Relaxed surfaces of LuLaTeO6 (P212121)

Miller indices refer to the conventional cell with roughly a = 8.8 Å, b = 5.4 Å, c = 10.6 Å. A slab's termination, or an adsorbate's site, needn't be the most stable one. Unless it was free, the lattice is the bulk crystal's, which may come from another functional.

A (210) slab (12 La, 12 Lu, 72 O and 12 Te atoms), relaxed in r2SCAN with the first 44 atoms held:
108
Lattice="10.5549 0 0 0 13.9804 0 0 0 28.1971" pbc="T T F"
O 9.916 2.622 12.024
O 2.663 12.807 12.137
O 5.398 5.829 12.277
O 2.267 9.92 12.292
O 7.545 1.285 12.485
O 0.12 5.376 12.5
O 7.941 12.379 12.64
O 4.638 8.583 12.753
Te 6.584 13.71 13.043
Te 3.971 6.839 13.14
O 8.288 4.14 13.274
O 2.962 5.158 13.25
La 4.227 3.045 13.354
La 6.328 10.067 13.379
O 2.316 1.472 13.486
O 10.395 8.718 13.537
O 0.639 11.455 13.52
O 5.437 12.251 13.491
Lu 7.044 5.87 13.779
O 7.892 7.912 13.838
O 5.157 0.782 13.854
Lu 8.788 2.135 14.073
Lu 3.511 13.285 14.124
O 10.434 0.657 14.344
O 2.614 7.508 14.36
Lu 1.767 9.55 14.418
O 0.16 3.169 14.706
O 5.917 3.965 14.677
O 5.118 6.701 14.66
O 7.593 13.948 14.711
La 1.051 5.353 14.818
La 9.504 12.374 14.843
O 8.239 10.262 14.947
O 3.01 11.28 14.923
Te 9.249 8.581 15.057
Te 1.306 1.71 15.154
O 9.916 6.837 15.444
O 2.663 3.041 15.557
O 2.267 0.154 15.712
O 5.398 10.044 15.697
O 7.545 5.5 15.906
O 0.12 9.591 15.92
O 7.941 2.613 16.06
O 4.638 12.798 16.173
O 5.128 10.968 8.582
O 5.436 1.78 8.873
O 4.461 4.411 9.276
O 4.829 8.388 9.465
O 7.714 10.803 9.471
Te 6.141 9.806 9.648
O 8.579 0.219 9.844
O 3.05 1.043 9.87
Te 4.103 2.659 9.854
O 10.33 4.683 10.098
O 2.3 11.121 10.088
La 4.206 12.628 10.059
La 6.131 6.06 10.164
Lu 7.153 1.605 10.331
O 7.244 8.347 10.298
O 1.074 7.607 10.362
O 7.744 3.732 10.494
Lu 2.878 8.84 10.538
Lu 8.781 12.322 10.585
O 2.587 3.36 10.893
Lu 1.628 5.437 10.987
O 10.271 10.517 11.072
O 0.273 13.003 11.124
O 5.467 10.633 11.173
O 5.93 13.716 11.231
La 9.676 8.154 11.317
La 1.077 1.206 11.401
O 5.193 2.57 11.352
O 3.264 6.878 11.37
O 8.195 6.091 11.527
Te 9.188 4.377 11.565
Te 1.272 11.464 11.703
Te 6.549 3.956 16.494
Te 3.911 11.043 16.632
O 2.918 9.329 16.67
La 6.355 0.233 16.796
O 8.541 8.542 16.827
O 10.47 12.85 16.845
La 4.398 7.266 16.88
O 0.653 1.704 16.966
O 0.19 4.787 17.024
O 5.55 2.417 17.073
O 4.993 4.903 17.125
Lu 6.906 9.983 17.21
O 7.864 12.06 17.304
Lu 3.504 3.098 17.612
Lu 8.156 6.58 17.659
O 2.467 11.688 17.703
O 6.352 7.813 17.835
O 1.967 7.073 17.899
Lu 1.876 13.815 17.866
La 0.853 9.36 18.033
La 9.483 2.792 18.138
O 7.578 4.299 18.109
O 5.052 10.737 18.099
O 8.328 0.396 18.327
Te 9.38 12.761 18.343
O 3.302 1.22 18.353
Te 0.864 5.614 18.549
O 2.436 4.617 18.726
O 10.107 7.032 18.732
O 9.739 11.009 18.921
O 0.159 13.639 19.324
O 10.405 4.452 19.615

A (013) slab (16 La, 16 Lu, 96 O and 16 Te atoms), relaxed in r2SCAN:
144
Lattice="8.8091 0 0 0 19.4055 0 0 0 28.616" pbc="T T F"
La 4.756 18.373 8.031
O 6.069 16.691 8.116
O 3.25 0.857 8.315
O 0.636 16.337 8.294
O 6.24 0.806 8.47
O 3.013 14.687 8.878
O 0.922 5.302 9.019
La 4.5 2.703 9.118
O 4.898 10.104 9.065
O 6.434 4.519 9.348
O 3.657 4.984 9.511
O 3.8 7.471 9.526
Lu 1.598 0.405 9.633
Te 1.918 15.987 9.572
Lu 7.49 16.642 9.585
O 2.725 17.734 9.581
Te 2.296 6.288 9.736
O 8.406 18.603 9.717
O 8.569 1.701 9.813
O 1.365 7.98 9.778
O 6.829 8.262 9.947
Lu 5.643 6.294 10.052
Lu 3.032 9.505 10.113
Te 7.078 0.511 10.171
O 5.831 18.412 10.308
La 8.259 3.938 10.498
Te 6.077 9.905 10.488
O 2.684 2.104 10.586
O 6.194 11.797 10.75
O 6.017 2.026 10.758
La 4.359 13.663 10.762
O 0.489 15.688 10.76
O 3.209 11.621 10.911
O 0.523 12.057 11.242
O 6.306 15.61 11.2
O 2.975 15.708 11.259
O 1.919 6.055 11.548
O 4.685 9.252 11.567
O 7.472 6.031 11.695
O 1.495 0.218 11.85
La 0.055 8.043 11.89
O 7.343 9.869 11.927
O 4.949 5.7 11.991
O 1.877 9.683 11.966
La 4.155 17.681 11.987
O 7.314 0.365 12.096
O 4.063 0.528 12.424
Te 1.933 11.599 12.368
Te 2.554 1.73 12.461
O 1.311 3.242 12.587
Lu 7.546 12.031 12.567
O 2.557 13.415 12.742
O 6.977 3.73 12.849
O 5.606 13.751 12.841
Lu 1.28 15.235 12.781
O 3.914 2.997 12.905
O 8.206 14.084 12.865
Lu 5.855 1.827 13.017
Lu 3.134 5.015 13.052
Te 6.781 15.328 13.058
O 8.177 16.635 13.131
Te 6.39 5.544 13.262
O 5.519 16.684 13.558
O 2.296 17.055 13.639
O 6.332 7.433 13.722
O 0.584 11.45 13.719
La 0.045 18.841 13.691
La 4.509 9.115 13.947
O 3.155 11.144 13.888
O 3.313 7.089 13.999
O 1.951 1.253 14.241
O 0.623 7.618 14.16
O 6.356 11.32 14.375
O 5.028 4.956 14.456
O 7.717 5.484 14.617
O 7.559 1.43 14.728
La 0.104 3.459 14.669
O 4.988 1.124 14.897
O 1.928 5.14 14.894
La 4.45 13.138 14.925
O 6.7 14.924 14.977
O 1.114 15.295 15.058
Te 1.985 7.029 15.353
O 3.773 15.343 15.485
Lu 7.538 7.558 15.564
Lu 1.45 10.746 15.599
Te 2.377 16.651 15.558
O 8.318 9.576 15.711
O 2.573 8.843 15.767
Lu 5.685 16.744 15.835
O 3.801 17.895 15.751
O 1.201 18.228 15.775
O 6.962 18.564 15.874
Lu 3.141 0.542 16.049
O 5.715 9.331 16.029
Te 6.338 0.974 16.248
Te 6.959 10.843 16.155
O 8.468 12.045 16.192
O 2.91 12.208 16.52
O 6.282 2.89 16.65
O 0.544 6.874 16.625
La 8.56 14.298 16.629
O 2.938 2.705 16.689
La 4.46 4.53 16.726
O 5.9 12.355 16.766
O 3.067 6.543 16.921
O 0.28 3.321 17.049
O 6.323 6.519 17.068
O 4.928 0.516 17.374
O 7.38 16.271 17.357
O 1.901 16.369 17.416
O 7.614 0.952 17.705
O 1.79 0.776 17.866
O 1.612 10.547 17.858
O 4.894 16.29 17.856
La 8.764 18.315 17.854
O 7.089 10.469 18.03
Te 1.672 2.668 18.128
La 3.855 8.636 18.118
O 1.426 13.567 18.308
Te 2.673 12.062 18.445
Lu 7.437 3.068 18.503
Lu 1.238 6.28 18.564
O 2.424 4.312 18.669
O 5.769 4.593 18.838
O 4.164 10.872 18.803
Te 6.7 6.285 18.88
O 4.002 13.375 18.899
Lu 6.003 12.169 18.983
O 7.129 14.245 19.035
Lu 3.086 15.337 19.031
Te 6.322 15.992 19.044
O 8.204 5.103 19.09
O 8.061 7.589 19.105
O 2.029 8.054 19.268
La 0.096 9.871 19.498
O 0.493 2.469 19.551
O 5.327 7.272 19.597
O 7.418 17.291 19.738
O 1.836 11.767 20.146
O 7.655 11.716 20.301
O 5.04 15.641 20.322
O 1.665 15.288 20.5
La 0.351 13.605 20.585

A (211) slab (16 La, 16 Lu, 96 O and 16 Te atoms), relaxed in r2SCAN with the first 54 atoms held:
144
Lattice="11.8688 0 0 -4.9647 13.0692 0 0 0 28.6776" pbc="T T F"
La 1.906 9.92 12.021
O -2.144 8.513 12.054
O 5.732 9.49 12.218
Lu 2.067 1.984 12.276
La -2.159 10.843 12.435
O 3.563 0.367 12.481
O 4.639 5.85 12.525
Lu 2.376 6.096 12.533
O 7.065 6.908 12.487
Te 5.27 7.65 12.453
O -4.37 11.591 12.51
La 6.239 4.122 12.694
Te -0.735 7.488 12.834
O 3.393 8.063 12.784
O 2.413 3.965 13.139
O 0.156 1.301 13.197
O 5.152 12.324 13.198
Lu 8.251 0.396 13.294
O 5.989 0.426 13.539
O 8.263 2.585 13.611
O -0.117 9.146 13.636
O 0.511 6.297 13.661
O 2.701 11.205 13.801
O -1.579 4.218 14.097
Lu 6.079 10.531 14.112
O -1.836 7.048 14.327
O 5.602 8.031 14.35
O 4.752 3.532 14.612
O 2.543 1.975 14.787
O 7.418 4.778 14.774
O 2.962 5.798 14.83
O -1.755 11.354 14.812
O 7.99 9.676 14.877
Te 2.876 3.9 14.993
La 7.822 7.191 15.065
Te 8.881 3.535 15.19
La 4.389 0.416 15.275
O 7.242 12.079 15.308
Lu -0.416 5.55 15.53
O 3.25 13.056 15.472
La 0.323 1.34 15.689
O 1.08 3.933 15.735
O 4.583 10.474 15.741
Te 2.787 11.216 15.706
O 9.982 2.088 15.764
O 2.156 9.415 15.779
Lu -0.106 9.662 15.787
La 3.757 7.688 15.947
O 0.911 11.629 16.037
Te -3.218 11.053 16.087
O -0.069 7.531 16.393
O 7.634 2.82 16.451
Lu 5.769 3.962 16.548
O 9.542 4.867 16.451
O -1.5 12.315 7.749
O 4.586 9.942 8.047
O 2.683 7.976 8.268
O 2.237 11.605 8.253
O 1.341 2.285 8.374
O 3.474 4.075 8.384
O 0.701 5.011 8.456
Te 2.822 9.838 8.648
La -3.359 13.041 8.608
O 6.985 2.418 8.663
O 8.222 5.58 8.675
Te -2.972 9.491 8.664
O 7.456 10.902 8.695
La 4.242 6.222 9.01
Lu -0.118 11.538 9.044
O -1.861 7.871 9.225
O 1.002 9.592 9.296
Lu 4.832 2.599 9.377
Te 1.776 3.793 9.384
Te 7.785 3.979 9.425
La 0.302 7.093 9.36
O 9.33 2.904 9.543
La 8.72 0.498 9.594
O 5.929 4.467 9.828
O 7.629 8.654 9.833
O 4.857 0.442 9.875
O -1.981 10.605 9.883
Lu 5.825 9.988 9.983
O 2.433 5.561 10.34
O 3.504 10.132 10.358
O 5.589 12.152 10.4
O 3.008 2.714 10.47
O 5.119 7.673 10.514
O 0.918 0.587 10.846
Lu 8.614 6.94 10.792
O 0.634 3.53 10.902
O 8.189 4.571 11.197
O 7.239 0.049 11.283
O 5.553 2.229 11.491
O -1.316 6.126 11.535
O 0.123 11.521 11.487
O 9.873 1.213 11.564
O 0.774 7.768 11.574
Te 5.344 0.352 11.762
La 10.416 3.574 11.889
Te 6.396 13.037 11.952
O 3.509 4.001 16.767
O -1.973 9.85 16.861
O -2.577 12.696 16.894
O 5.878 6.077 16.998
O 5.151 1.584 17.065
O 7.846 7.78 17.279
Lu 8.457 0.99 17.466
O 7.539 10.673 17.577
O 3.118 11.609 17.578
O 2.271 7.056 17.733
O 0.611 1.93 17.883
O 0.043 5.523 17.943
O 4.921 8.241 17.973
O 0.483 9.374 18.117
O 10.383 0.149 18.265
Te 0.37 7.461 18.278
Te 6.522 7.163 18.514
La 5.277 10.609 18.539
O 5.628 3.549 18.625
La 1.916 3.991 18.6
O 9.538 2.472 18.809
Lu -2.856 9.25 18.801
O 6.908 0.83 18.931
La 9.794 4.968 18.891
O -1.446 7.47 18.894
Te 5.146 1.636 19.028
O 3.24 1.981 19.027
Lu -2.61 12.888 19.12
Te 11.212 1.63 19.22
O 7.688 5.805 19.191
La 1.405 11.282 19.201
O -0.39 12.889 19.313
O 7.013 8.69 19.548
Lu 3.28 7.343 19.594
O 3.281 9.614 19.704
O -2.382 10.981 19.749
O 5.34 6.579 19.911
O -0.209 3.308 19.97
O 1.115 7.33 19.989
O 3.231 5.133 20.082
O 0.393 0.47 20.207
O 3.556 10.939 20.272
Lu 5.154 4.469 20.411
O 5.307 2.311 20.788
